Relaxed surfaces of Zr2InN (P63/mmc)

Miller indices refer to the conventional cell with roughly a = 3.3 Å, c = 14.9 Å. A slab's termination, or an adsorbate's site, needn't be the most stable one. Unless it was free, the lattice is the bulk crystal's, which may come from another functional.

A (0001) slab with OH added as an adsorbate (HIn8N8OZr16), relaxed in RPBE with the first 16 atoms held:
34
Lattice="6.6354 0 0 -3.3177 5.7465 0 0 0 27.5793" pbc="T T F"
In 1.659 0.958 6.194
In 4.977 0.958 6.194
In 0 3.831 6.194
In 3.318 3.831 6.194
Zr 0 1.915 8.763
Zr 3.318 1.915 8.763
Zr -1.659 4.789 8.763
Zr 1.659 4.789 8.763
N 0 0 10.025
N 3.318 0 10.025
N -1.659 2.873 10.025
N 1.659 2.873 10.025
Zr 1.659 0.958 11.28
Zr 4.977 0.958 11.28
Zr 0 3.831 11.28
Zr 3.318 3.831 11.28
In -0.001 1.916 13.792
In 3.319 1.916 13.792
In -1.659 4.787 13.792
In 1.659 4.788 13.786
Zr 1.659 0.957 16.314
Zr 4.977 0.962 16.314
Zr -0.004 3.828 16.314
Zr 3.322 3.828 16.314
N -1.659 2.873 17.523
N 0.007 0.003 17.567
N 3.311 0.003 17.567
N 1.659 2.864 17.566
Zr 1.659 4.788 18.747
Zr -0.015 1.923 18.793
Zr 3.331 1.923 18.794
Zr -1.659 4.772 18.795
O 1.66 0.956 20.089
H 1.662 0.958 21.058

A (0001) slab with OH added as an adsorbate (HIn8N8OZr16), relaxed in RPBE with the first 16 atoms held:
34
Lattice="6.6354 0 0 -3.3177 5.7465 0 0 0 27.5793" pbc="T T F"
In 1.659 0.958 6.194
In 4.977 0.958 6.194
In 0 3.831 6.194
In 3.318 3.831 6.194
Zr 0 1.915 8.763
Zr 3.318 1.915 8.763
Zr -1.659 4.789 8.763
Zr 1.659 4.789 8.763
N 0 0 10.025
N 3.318 0 10.025
N -1.659 2.873 10.025
N 1.659 2.873 10.025
Zr 1.659 0.958 11.28
Zr 4.977 0.958 11.28
Zr 0 3.831 11.28
Zr 3.318 3.831 11.28
In 0.001 1.918 13.788
In 3.318 1.915 13.783
In -1.656 4.787 13.788
In 1.658 4.787 13.788
Zr 1.663 0.958 16.3
Zr 4.976 0.958 16.3
Zr 0.002 3.83 16.322
Zr 3.319 3.828 16.3
N -1.647 2.879 17.532
N 1.65 2.879 17.532
N -3.316 5.746 17.5
N 0.002 5.734 17.532
Zr 3.319 1.915 18.733
Zr 0.002 1.889 18.809
Zr -1.68 4.802 18.81
Zr 1.683 4.802 18.81
O -3.316 5.745 20.161
H 0.002 0 21.132
